Relaxed structures from a DFT study of interstitial F at the 1/2⟨110⟩ 60° dislocation in Cu (Fm-3m)

They can include metastable forms and reference structures, such as a clean host or a free molecule. Learned potentials proposed many of the starting structures, and made any amorphous part.

The defect in the perfect supercell (Cu243F), relaxed in PBEsol with the first 27 atoms held:
244
Lattice="19.6389 0 1.2598 10.9105 18.5157 1.2598 0 0 7.559" pbc="T T T"
Cu 8.001 2.057 1.26
Cu 5.092 4.115 1.26
Cu 8.728 0 2.52
Cu 5.819 2.057 2.52
Cu 10.183 2.057 2.52
Cu 2.91 4.115 2.52
Cu 16.002 4.115 2.52
Cu 21.821 6.172 2.52
Cu 8.001 2.057 3.78
Cu 5.092 4.115 3.78
Cu 19.639 6.172 3.78
Cu 8.728 0 5.039
Cu 5.819 2.057 5.039
Cu 10.183 2.057 5.039
Cu 2.91 4.115 5.039
Cu 16.002 4.115 5.039
Cu 21.821 6.172 5.039
Cu 8.001 2.057 6.299
Cu 5.092 4.115 6.299
Cu 19.639 6.172 6.299
Cu 8.728 0 7.559
Cu 5.819 2.057 7.559
Cu 10.183 2.057 7.559
Cu 2.91 4.115 7.559
Cu 16.002 4.115 7.559
Cu 21.821 6.172 7.559
Cu 19.639 6.172 8.819
Cu 2.208 0.042 1.259
Cu 6.551 0.002 1.26
Cu 10.908 0 1.261
Cu 15.273 0.001 1.26
Cu 3.646 2.069 1.26
Cu 12.365 2.05 1.261
Cu 16.725 2.075 1.259
Cu 9.456 4.108 1.259
Cu 13.824 4.101 1.261
Cu 6.545 6.159 1.258
Cu 10.912 6.155 1.26
Cu 15.278 6.165 1.26
Cu 7.997 8.201 1.255
Cu 12.378 8.188 1.262
Cu 9.45 10.254 1.251
Cu 13.834 10.275 1.261
Cu 12.397 14.418 1.251
Cu 4.375 0.008 2.521
Cu 17.449 0.044 2.519
Cu 1.458 2.075 2.522
Cu 14.547 2.051 2.52
Cu 18.911 2.084 2.52
Cu 7.274 4.109 2.52
Cu 11.639 4.104 2.519
Cu 20.367 4.125 2.519
Cu 13.1 6.149 2.519
Cu 4.356 6.16 2.52
Cu 8.73 6.159 2.52
Cu 17.458 6.173 2.519
Cu 5.788 8.189 2.52
Cu 10.184 8.214 2.52
Cu 14.553 8.22 2.52
Cu 18.908 8.226 2.519
Cu 23.259 8.22 2.518
Cu 7.189 10.179 2.519
Cu 11.663 10.235 2.52
Cu 16.009 10.282 2.519
Cu 20.355 10.283 2.518
Cu 24.688 10.268 2.514
Cu 8.339 12.19 2.528
Cu 13.152 12.34 2.519
Cu 17.474 12.344 2.519
Cu 21.802 12.342 2.519
Cu 26.07 12.338 2.469
F 10.113 12.897 2.511
Cu 14.564 14.406 2.518
Cu 18.919 14.405 2.52
Cu 23.271 14.4 2.52
Cu 27.611 14.416 2.507
Cu 10.203 14.808 2.521
Cu 16.015 16.463 2.519
Cu 20.369 16.461 2.52
Cu 24.729 16.457 2.522
Cu 11.709 16.573 2.518
Cu 29.063 16.567 2.467
Cu 2.182 0.004 3.779
Cu 6.549 0.002 3.78
Cu 10.908 0.001 3.779
Cu 15.274 0.001 3.779
Cu 19.642 0.045 3.785
Cu 12.365 2.05 3.779
Cu 3.637 2.058 3.78
Cu 16.725 2.075 3.78
Cu 9.455 4.108 3.78
Cu 13.823 4.101 3.779
Cu 18.184 4.126 3.781
Cu 6.544 6.159 3.781
Cu 10.912 6.155 3.779
Cu 15.278 6.165 3.778
Cu 7.995 8.201 3.784
Cu 12.379 8.188 3.778
Cu 16.731 8.226 3.778
Cu 21.082 8.225 3.78
Cu 9.447 10.252 3.788
Cu 13.835 10.275 3.779
Cu 18.186 10.284 3.778
Cu 22.522 10.277 3.78
Cu 15.316 12.344 3.776
Cu 19.64 12.344 3.779
Cu 23.956 12.334 3.78
Cu 12.395 14.418 3.786
Cu 16.743 14.405 3.779
Cu 21.096 14.404 3.779
Cu 25.45 14.393 3.78
Cu 13.844 16.473 3.783
Cu 18.191 16.461 3.779
Cu 22.548 16.459 3.779
Cu 26.916 16.464 3.778
Cu 24.002 18.512 3.78
Cu 11.115 12.202 4.002
Cu 4.365 0.001 5.039
Cu 1.454 2.06 5.039
Cu 14.544 2.054 5.037
Cu 18.909 2.077 5.044
Cu 7.273 4.11 5.04
Cu 11.639 4.1 5.038
Cu 20.367 4.121 5.041
Cu 13.101 6.141 5.037
Cu 4.363 6.171 5.04
Cu 8.728 6.16 5.042
Cu 17.456 6.176 5.04
Cu 5.815 8.227 5.039
Cu 10.185 8.2 5.044
Cu 14.555 8.213 5.035
Cu 18.907 8.227 5.04
Cu 23.259 8.219 5.041
Cu 7.266 10.286 5.035
Cu 16.015 10.282 5.035
Cu 20.354 10.283 5.041
Cu 24.687 10.267 5.045
Cu 8.712 12.337 5.047
Cu 17.48 12.346 5.036
Cu 21.802 12.342 5.04
Cu 10.184 14.418 5.044
Cu 14.574 14.408 5.043
Cu 18.922 14.405 5.036
Cu 23.27 14.401 5.039
Cu 11.636 16.465 5.035
Cu 16.013 16.463 5.041
Cu 20.369 16.46 5.038
Cu 24.729 16.457 5.036
Cu 17.441 0.045 5.051
Cu 11.68 10.188 5.07
Cu 13.199 12.335 5.069
Cu 26.064 12.337 5.092
Cu 27.613 14.416 5.052
Cu 29.062 16.567 5.09
Cu 2.183 0.004 6.3
Cu 6.55 0.002 6.298
Cu 10.909 0 6.299
Cu 15.261 0.012 6.299
Cu 19.635 0.008 6.299
Cu 12.365 2.05 6.299
Cu 3.638 2.059 6.298
Cu 16.721 2.08 6.3
Cu 9.455 4.105 6.299
Cu 13.825 4.099 6.299
Cu 18.183 4.128 6.3
Cu 10.914 6.144 6.299
Cu 6.546 6.171 6.3
Cu 15.276 6.166 6.299
Cu 8.001 8.23 6.299
Cu 12.387 8.166 6.298
Cu 16.728 8.228 6.3
Cu 21.087 8.226 6.301
Cu 9.465 10.279 6.299
Cu 13.861 10.257 6.298
Cu 18.182 10.285 6.299
Cu 22.528 10.281 6.303
Cu 10.921 12.336 6.298
Cu 15.338 12.342 6.297
Cu 19.639 12.344 6.298
Cu 23.953 12.343 6.313
Cu 12.375 14.394 6.298
Cu 16.755 14.407 6.298
Cu 21.093 14.404 6.296
Cu 25.437 14.411 6.31
Cu 13.82 16.458 6.298
Cu 18.192 16.463 6.299
Cu 22.546 16.46 6.296
Cu 26.896 16.471 6.308
Cu 23.999 18.514 6.297
Cu 17.441 0.045 7.547
Cu 11.681 10.187 7.528
Cu 13.203 12.335 7.524
Cu 4.375 0.007 7.557
Cu 13.089 -0.001 7.561
Cu 1.458 2.076 7.557
Cu 14.544 2.054 7.561
Cu 18.91 2.078 7.555
Cu 7.273 4.111 7.558
Cu 11.639 4.1 7.56
Cu 20.368 4.122 7.558
Cu 13.101 6.142 7.561
Cu 4.364 6.171 7.559
Cu 8.728 6.16 7.556
Cu 17.456 6.176 7.558
Cu 5.815 8.227 7.56
Cu 10.185 8.2 7.553
Cu 14.555 8.215 7.564
Cu 18.908 8.227 7.559
Cu 23.273 8.229 7.559
Cu 7.268 10.286 7.563
Cu 16.014 10.282 7.563
Cu 20.354 10.283 7.559
Cu 24.721 10.288 7.56
Cu 8.713 12.335 7.553
Cu 17.48 12.346 7.56
Cu 21.794 12.345 7.56
Cu 26.159 12.346 7.56
Cu 10.185 14.418 7.553
Cu 14.575 14.409 7.553
Cu 18.923 14.405 7.559
Cu 23.258 14.408 7.559
Cu 27.639 14.401 7.559
Cu 11.637 16.464 7.561
Cu 16.013 16.463 7.556
Cu 20.369 16.462 7.558
Cu 24.719 16.465 7.558
Cu 29.084 16.481 7.559
Cu 11.127 12.201 8.594
Cu 19.643 0.046 8.813
Cu 18.184 4.126 8.817
Cu 16.731 8.226 8.82
Cu 21.086 8.227 8.817
Cu 18.184 10.284 8.821
Cu 22.528 10.282 8.815
Cu 15.317 12.344 8.82
Cu 19.637 12.344 8.82
Cu 23.954 12.344 8.807
Cu 16.745 14.407 8.818
Cu 21.092 14.404 8.82
Cu 25.438 14.412 8.808
Cu 13.845 16.472 8.813
Cu 18.191 16.462 8.818
Cu 22.546 16.461 8.82
Cu 26.896 16.471 8.808
